Relaxed structures: Fm-3m Ag(111) on R3m InGaZnO4(11-20)

14 cells of Ag(111) on 2 of InGaZnO4(11-20), with [01-1] along [1-100]; the film is strained by +0.2% and −2.9% in the plane and +1.3% along its normal. The learned potential PET-MAD placed the film on the substrate, for up to three pairs of terminations. DFT then relaxed up to 6 Å on each side of the interface, with the rest of the substrate held and the rest of the film rigid, and the same atoms of each slab alone.

The interface (Ag70Ga22In22O88Zn22), relaxed in r2SCAN+rVV10:
224
Lattice="5.7329 0 0 -1.911 17.1474 0 0 0 43.2" pbc="T T F"
O 3.889 4.18 7.372
O 3.836 7.833 7.402
O 0.067 12.754 7.372
O 0.014 16.407 7.402
O 0.313 2.14 7.482
O 1.783 5.733 7.515
O 2.224 10.713 7.482
O 3.694 14.306 7.515
In 1.935 3.436 7.629
Ga 3.629 6.018 7.643
In 3.846 12.01 7.629
Ga -0.193 14.592 7.643
Zn 0.366 0.28 7.741
Zn 2.277 8.854 7.741
O 2.913 2 9.042
In 4.801 3.05 9.043
O 1.027 8.067 9.01
Zn -0.905 8.566 9.024
O -0.908 10.573 9.042
In 0.979 11.623 9.043
O 2.938 16.641 9.01
Zn 1.006 17.14 9.024
Ga 0.924 6.088 9.124
Ga 2.835 14.662 9.124
O 4.77 6.097 9.187
O 0.949 14.671 9.187
O 0.88 4.138 9.356
O 2.791 12.712 9.356
O 3.869 8.072 10.736
O 0.047 16.645 10.736
O -0.022 1.939 10.772
In 1.912 2.963 10.799
O 3.788 4.095 10.766
Ga 3.816 6.053 10.803
O 1.916 6.177 10.781
Zn 1.932 8.552 10.792
O 1.889 10.513 10.772
In 3.823 11.536 10.799
O -0.034 12.669 10.766
Ga -0.006 14.627 10.803
O 3.827 14.751 10.781
Zn -1.89 17.125 10.792
Zn 2.867 0.006 12.429
O 2.867 1.974 12.429
In 4.777 3.033 12.429
O 0.956 4.107 12.429
Ga 0.956 6.055 12.429
O 4.777 6.074 12.429
O 0.956 8.024 12.429
Zn -0.956 8.58 12.429
O -0.956 10.547 12.429
In 0.956 11.607 12.429
O 2.867 12.68 12.429
O 0.955 14.647 12.429
Ga 2.867 14.629 12.429
O 2.867 16.597 12.429
Zn 0 0.006 14.084
O 0 1.974 14.084
In 1.911 3.033 14.084
O 3.822 4.107 14.084
O 1.911 6.074 14.084
Ga 3.822 6.055 14.084
O 3.822 8.024 14.084
Zn 1.911 8.58 14.084
O 1.911 10.547 14.084
In 3.822 11.607 14.084
O 0 12.68 14.084
Ga 0 14.629 14.084
O 3.822 14.647 14.084
O 0 16.597 14.084
Zn 2.867 0.006 15.738
O 2.867 1.974 15.738
In 4.777 3.033 15.738
O 0.956 4.107 15.738
Ga 0.956 6.055 15.738
O 4.777 6.074 15.738
O 0.956 8.024 15.738
Zn -0.956 8.58 15.738
O -0.956 10.547 15.738
In 0.956 11.607 15.738
O 2.867 12.68 15.738
O 0.955 14.647 15.738
Ga 2.867 14.629 15.738
O 2.867 16.597 15.738
Zn 0 0.006 17.393
O 0 1.974 17.393
In 1.911 3.033 17.393
O 3.822 4.107 17.393
O 1.911 6.074 17.393
Ga 3.822 6.055 17.393
O 3.822 8.024 17.393
Zn 1.911 8.58 17.393
O 1.911 10.547 17.393
In 3.822 11.607 17.393
O 0 12.68 17.393
Ga 0 14.629 17.393
O 3.822 14.647 17.393
O 0 16.597 17.393
Zn 2.867 0.006 19.048
O 2.867 1.974 19.048
In 4.777 3.033 19.048
O 0.956 4.107 19.048
Ga 0.956 6.055 19.048
O 4.777 6.074 19.048
O 0.956 8.024 19.048
Zn -0.956 8.58 19.048
O -0.956 10.547 19.048
In 0.956 11.607 19.048
O 2.867 12.68 19.048
O 0.955 14.647 19.048
Ga 2.867 14.629 19.048
O 2.867 16.597 19.048
Zn 0.028 0.065 20.638
Zn 1.936 8.638 20.642
O 0.025 2.016 20.71
In 1.927 3.058 20.709
O 3.836 4.083 20.724
O 1.917 6.025 20.684
Ga 3.811 6.042 20.662
O 3.815 8.033 20.711
O 1.933 10.588 20.714
In 3.835 11.633 20.715
O 0.012 12.654 20.723
Ga -0.009 14.616 20.666
O 3.828 14.594 20.687
O -0.006 16.607 20.708
O 0.957 8.038 22.244
O 2.864 16.622 22.231
Zn 2.906 0.025 22.35
Ga 0.957 6.062 22.337
O 4.802 6.074 22.256
O 0.986 14.646 22.258
Ga 2.87 14.636 22.341
O 2.892 1.991 22.401
In 4.812 3.019 22.433
O 0.988 4.112 22.423
Zn -0.919 8.582 22.36
O -0.942 10.546 22.403
In 0.98 11.59 22.433
O 2.894 12.678 22.439
Ga 3.758 6.043 23.829
Zn 2.087 8.452 23.79
Ga -0.049 14.626 23.839
Zn -1.743 17.045 23.776
O 0.1 1.817 23.908
O 1.896 6.281 23.95
O 1.98 10.368 23.919
O 3.828 14.893 23.93
In 1.931 3.024 24.013
O 3.871 4.199 24.04
In 3.829 11.562 24.023
O 0.01 12.769 23.993
O 4.028 7.9 24.108
O 0.2 16.503 24.069
Ag -0.017 7.486 26.247
Ag 1.358 9.932 26.225
Ag 1.68 0.11 26.302
Ag 0.135 2.561 26.292
Ag 1.5 5.019 26.26
Ag 4.507 0.13 26.357
Ag 4.4 4.997 26.367
Ag 2.861 7.482 26.416
Ag 4.244 9.941 26.363
Ag -0.122 12.384 26.358
Ag 2.724 12.38 26.447
Ag 1.232 14.813 26.4
Ag 4.045 14.837 26.36
Ag 3.013 2.555 26.483
Ag 0.235 0.928 28.686
Ag 3.09 0.912 28.746
Ag 1.563 3.398 28.727
Ag 4.47 3.368 28.743
Ag 0.086 5.838 28.672
Ag 2.952 5.817 28.711
Ag 1.43 8.292 28.667
Ag 4.318 8.278 28.72
Ag -0.034 10.721 28.696
Ag 2.807 10.708 28.738
Ag 1.304 13.17 28.739
Ag 4.19 13.177 28.745
Ag -0.206 15.63 28.708
Ag 2.679 15.625 28.735
Ag 1.661 1.717 31.088
Ag 4.528 1.717 31.088
Ag 0.16 4.167 31.088
Ag 3.026 4.167 31.088
Ag 1.525 6.616 31.088
Ag 4.391 6.616 31.088
Ag 0.023 9.066 31.088
Ag 2.89 9.066 31.088
Ag 1.388 11.516 31.088
Ag 4.255 11.516 31.088
Ag -0.113 13.965 31.088
Ag 2.753 13.965 31.088
Ag -1.615 16.415 31.088
Ag 1.252 16.415 31.088
Ag 1.717 0.077 33.467
Ag 4.583 0.077 33.467
Ag 0.215 2.526 33.467
Ag 3.082 2.526 33.467
Ag 1.58 4.976 33.467
Ag 4.447 4.976 33.467
Ag 0.079 7.426 33.467
Ag 2.945 7.426 33.467
Ag 1.444 9.875 33.467
Ag 4.31 9.875 33.467
Ag -0.058 12.325 33.467
Ag 2.809 12.325 33.467
Ag -1.559 14.774 33.467
Ag 1.307 14.774 33.467
Ag 0.268 0.893 35.857
Ag 3.134 0.893 35.857
Ag 1.633 3.342 35.857
Ag 4.499 3.342 35.857
Ag 0.131 5.792 35.857
Ag 2.998 5.792 35.857
Ag 1.496 8.242 35.857
Ag 4.363 8.242 35.857
Ag -0.005 10.691 35.857
Ag 2.861 10.691 35.857
Ag 1.36 13.141 35.857
Ag 4.226 13.141 35.857
Ag -0.142 15.591 35.857
Ag 2.725 15.591 35.857

The strained slab of Fm-3m Ag(111) alone (Ag70), relaxed in r2SCAN+rVV10:
70
Lattice="5.7329 0 0 -1.911 17.1474 0 0 0 23.04" pbc="T T F"
Ag 1.657 0.117 6.753
Ag 4.524 0.117 6.752
Ag 0.156 2.567 6.752
Ag 3.023 2.567 6.751
Ag 1.521 5.017 6.752
Ag 4.388 5.016 6.752
Ag 0.019 7.466 6.752
Ag 2.886 7.466 6.752
Ag 1.384 9.916 6.752
Ag 4.25 9.917 6.752
Ag -0.118 12.366 6.753
Ag 2.749 12.366 6.753
Ag -1.619 14.816 6.752
Ag 1.247 14.815 6.752
Ag 0.228 0.924 9.146
Ag 3.094 0.924 9.146
Ag 1.593 3.373 9.146
Ag 4.459 3.373 9.146
Ag 0.091 5.823 9.146
Ag 2.958 5.822 9.146
Ag 1.456 8.272 9.146
Ag 4.323 8.272 9.146
Ag -0.045 10.722 9.147
Ag 2.821 10.721 9.146
Ag 1.319 13.171 9.147
Ag 4.186 13.172 9.147
Ag -0.182 15.622 9.146
Ag 2.684 15.62 9.146
Ag 1.671 1.729 11.52
Ag 4.537 1.729 11.52
Ag 0.169 4.179 11.52
Ag 3.036 4.179 11.52
Ag 1.534 6.628 11.52
Ag 4.401 6.628 11.52
Ag 0.033 9.078 11.52
Ag 2.899 9.078 11.52
Ag 1.398 11.528 11.52
Ag 4.264 11.528 11.52
Ag -0.104 13.977 11.52
Ag 2.763 13.977 11.52
Ag -1.605 16.427 11.52
Ag 1.261 16.427 11.52
Ag 1.726 0.089 13.898
Ag 4.593 0.089 13.898
Ag 0.225 2.538 13.898
Ag 3.091 2.538 13.898
Ag 1.59 4.988 13.898
Ag 4.456 4.988 13.898
Ag 0.088 7.438 13.898
Ag 2.955 7.438 13.898
Ag 1.453 9.887 13.898
Ag 4.32 9.887 13.898
Ag -0.048 12.337 13.898
Ag 2.818 12.337 13.898
Ag -1.55 14.786 13.898
Ag 1.317 14.786 13.898
Ag 0.277 0.905 16.289
Ag 3.144 0.905 16.289
Ag 1.642 3.354 16.289
Ag 4.509 3.354 16.289
Ag 0.141 5.804 16.289
Ag 3.007 5.804 16.289
Ag 1.506 8.254 16.289
Ag 4.372 8.254 16.289
Ag 0.004 10.703 16.289
Ag 2.871 10.703 16.289
Ag 1.369 13.153 16.289
Ag 4.236 13.153 16.289
Ag -0.132 15.603 16.289
Ag 2.734 15.603 16.289
